Relaxed structures: Pnma BaBr2(001) on C2/c Nb2O5(100)

2 cells of BaBr2(001) on 3 of Nb2O5(100), with [010] along [010]; the film is strained by +0.9% and −1.4% in the plane and +0.4% along its normal. The learned potential PET-MAD placed the film on the substrate, for up to three pairs of terminations. DFT then relaxed up to 6 Å on each side of the interface, with the rest of the substrate held and the rest of the film rigid, and the same atoms of each slab alone.

The interface (16 Ba, 32 Br, 36 Nb and 90 O atoms), relaxed in r2SCAN+rVV10:
174
Lattice="4.868 0 0 0 16.6342 0 0 0 51.2" pbc="T T F"
O 4.728 2.349 6.682
O 0.142 5.122 6.686
O 4.728 7.894 6.682
O 0.142 10.666 6.686
O 4.728 13.438 6.682
O 0.142 16.211 6.686
Nb 3.782 0.767 7.484
O 2.331 2.125 7.468
Nb 1.077 3.539 7.483
O 2.537 4.896 7.465
Nb 3.782 6.312 7.484
O 2.331 7.67 7.468
Nb 1.077 9.084 7.483
O 2.537 10.441 7.465
Nb 3.782 11.857 7.484
O 2.331 13.214 7.468
Nb 1.077 14.629 7.483
O 2.537 15.986 7.465
O 4.353 0.87 9.275
O 0.513 3.641 9.275
O 4.353 6.415 9.275
O 0.513 9.186 9.275
O 4.353 11.959 9.275
O 0.513 14.73 9.275
O 2.152 0.005 10.611
O 2.714 2.777 10.611
O 2.152 5.55 10.611
O 2.714 8.322 10.611
O 2.152 11.095 10.611
O 2.714 13.867 10.611
Nb 3.685 1.32 11.012
Nb 1.184 4.093 11.012
Nb 3.685 6.865 11.012
Nb 1.184 9.637 11.012
Nb 3.685 12.41 11.012
Nb 1.184 15.182 11.012
O 0.352 2.2 11.818
O 4.516 4.972 11.818
O 0.352 7.744 11.818
O 4.516 10.517 11.818
O 0.352 13.289 11.818
O 4.516 16.061 11.818
O 2.786 1.142 12.91
O 2.082 3.915 12.91
O 2.786 6.687 12.91
O 2.082 9.459 12.91
O 2.786 12.232 12.91
O 2.082 15.004 12.91
Nb 1.259 2.033 13.725
Nb 3.609 4.805 13.725
Nb 1.259 7.578 13.725
Nb 3.609 10.35 13.725
Nb 1.259 13.122 13.725
Nb 3.609 15.895 13.725
O 0.276 0.571 14.107
O 4.592 3.344 14.107
O 0.276 6.116 14.107
O 4.592 8.888 14.107
O 0.276 11.661 14.107
O 4.592 14.433 14.107
O 1.948 2.5 15.447
O 2.92 5.272 15.447
O 1.948 8.045 15.447
O 2.92 10.817 15.447
O 1.948 13.589 15.447
O 2.92 16.362 15.447
O 4.592 1.657 16.786
O 0.276 4.429 16.786
O 4.592 7.201 16.786
O 0.276 9.974 16.786
O 4.592 12.746 16.786
O 0.276 15.518 16.786
Nb 3.609 0.195 17.168
Nb 1.259 2.967 17.168
Nb 3.609 5.739 17.168
Nb 1.259 8.512 17.168
Nb 3.609 11.284 17.168
Nb 1.259 14.057 17.168
O 2.082 1.086 17.984
O 2.786 3.858 17.984
O 2.082 6.63 17.984
O 2.786 9.403 17.984
O 2.082 12.175 17.984
O 2.786 14.947 17.984
O 4.528 0.031 19.057
O 0.339 2.802 19.094
O 4.505 5.561 19.076
O 0.339 8.347 19.056
O 4.527 11.121 19.095
O 0.362 13.877 19.076
Nb 1.181 6.461 19.841
Nb 3.687 14.778 19.841
Nb 1.18 0.926 19.894
Nb 3.693 3.699 19.945
Nb 3.688 9.243 19.894
Nb 1.175 12.016 19.945
O 2.695 2.232 20.291
O 2.14 5.003 20.279
O 2.696 7.784 20.28
O 2.175 10.55 20.292
O 2.729 13.319 20.279
O 2.173 16.102 20.28
O 0.412 6.951 21.525
O 4.456 15.269 21.524
O 0.466 1.332 21.627
O 4.403 9.65 21.627
O 4.287 4.128 21.69
O 0.581 12.444 21.69
O 2.568 0.163 23.339
O 2.239 2.9 23.285
O 2.474 5.721 23.259
Nb 1.09 7.075 23.264
O 2.298 8.482 23.337
O 2.629 11.216 23.285
O 2.395 14.037 23.258
Nb 3.779 15.392 23.264
Nb 1.041 1.499 23.414
Nb 3.828 9.816 23.414
Nb 3.7 4.277 23.528
Nb 1.17 12.594 23.528
O 4.633 2.64 24.149
O 0.234 10.958 24.149
O 0.113 5.488 24.203
O 4.703 8.121 24.246
O 4.756 13.805 24.203
O 0.167 16.436 24.247
Br 2.56 4.383 26.18
Br 2.313 12.7 26.178
Ba 4.816 6.576 26.744
Ba 0.061 14.896 26.742
Br 0.154 1.519 27.108
Br 4.726 9.835 27.108
Br 2.386 7.437 28.569
Br 2.492 15.754 28.568
Ba 2.57 2.349 29.029
Ba 2.309 10.666 29.028
Br 0.054 4.694 29.568
Br 4.825 13.011 29.567
Br 0.006 0.475 31.15
Br 0.006 8.792 31.15
Ba 2.443 6.477 31.643
Ba 2.443 14.794 31.643
Br 2.441 3.203 32.142
Br 2.441 11.52 32.142
Br 0.009 5.54 33.539
Br 0.009 13.857 33.539
Ba 0.008 2.264 34.033
Ba 0.008 10.581 34.033
Br 2.443 8.266 34.528
Br 2.443 16.584 34.528
Br 2.446 4.104 36.134
Br 2.446 12.421 36.134
Ba 0.009 6.418 36.63
Ba 0.009 14.735 36.63
Br 0.011 1.376 37.121
Br 0.011 9.693 37.121
Br 2.443 7.357 38.518
Br 2.443 15.674 38.518
Ba 2.444 2.314 39.016
Ba 2.444 10.631 39.016
Br 0.009 4.628 39.507
Br 0.009 12.945 39.507
Br 0.002 0.484 41.091
Br 0.002 8.801 41.091
Ba 2.432 6.521 41.755
Ba 2.432 14.838 41.755
Br 2.436 3.306 42.041
Br 2.436 11.623 42.041
Ba 0 2.287 43.77
Br 0.001 5.562 43.753
Ba 0 10.604 43.77
Br 0.001 13.879 43.753
Br 2.437 0.366 44.51
Br 2.437 8.683 44.51

The strained slab of Pnma BaBr2(001) alone (16 Ba and 32 Br atoms), relaxed in r2SCAN+rVV10:
48
Lattice="4.868 0 0 0 16.6342 0 0 0 32" pbc="T T F"
Br 2.436 12.821 6.849
Br 2.436 4.502 6.852
Br 0.003 1.399 7.593
Ba 0.002 6.428 7.582
Br 0.004 9.716 7.594
Ba 0.002 14.744 7.581
Br 2.437 7.45 9.306
Br 2.436 15.767 9.306
Ba 2.436 2.35 9.584
Ba 2.438 10.665 9.587
Br 0.004 4.621 10.27
Br 0.005 12.936 10.269
Br 0.009 0.451 11.829
Br 0.009 8.768 11.829
Ba 2.445 6.453 12.321
Ba 2.445 14.77 12.321
Br 2.444 3.18 12.821
Br 2.444 11.497 12.821
Br 0.011 5.517 14.218
Br 0.011 13.834 14.218
Ba 0.011 2.241 14.711
Ba 0.011 10.558 14.711
Br 2.445 8.243 15.207
Br 2.445 16.56 15.207
Br 2.448 4.08 16.813
Br 2.448 12.397 16.813
Ba 0.012 6.394 17.308
Ba 0.012 14.711 17.308
Br 0.013 1.352 17.799
Br 0.013 9.669 17.799
Br 2.445 7.333 19.197
Br 2.445 15.65 19.197
Ba 2.446 2.29 19.695
Ba 2.446 10.607 19.695
Br 0.012 4.604 20.186
Br 0.012 12.922 20.186
Br 0.005 0.46 21.77
Br 0.005 8.777 21.77
Ba 2.434 6.498 22.434
Ba 2.434 14.815 22.434
Br 2.438 3.282 22.719
Br 2.438 11.599 22.719
Ba 0.003 2.263 24.449
Br 0.003 5.538 24.432
Ba 0.003 10.58 24.449
Br 0.003 13.856 24.432
Br 2.44 0.342 25.189
Br 2.44 8.659 25.189
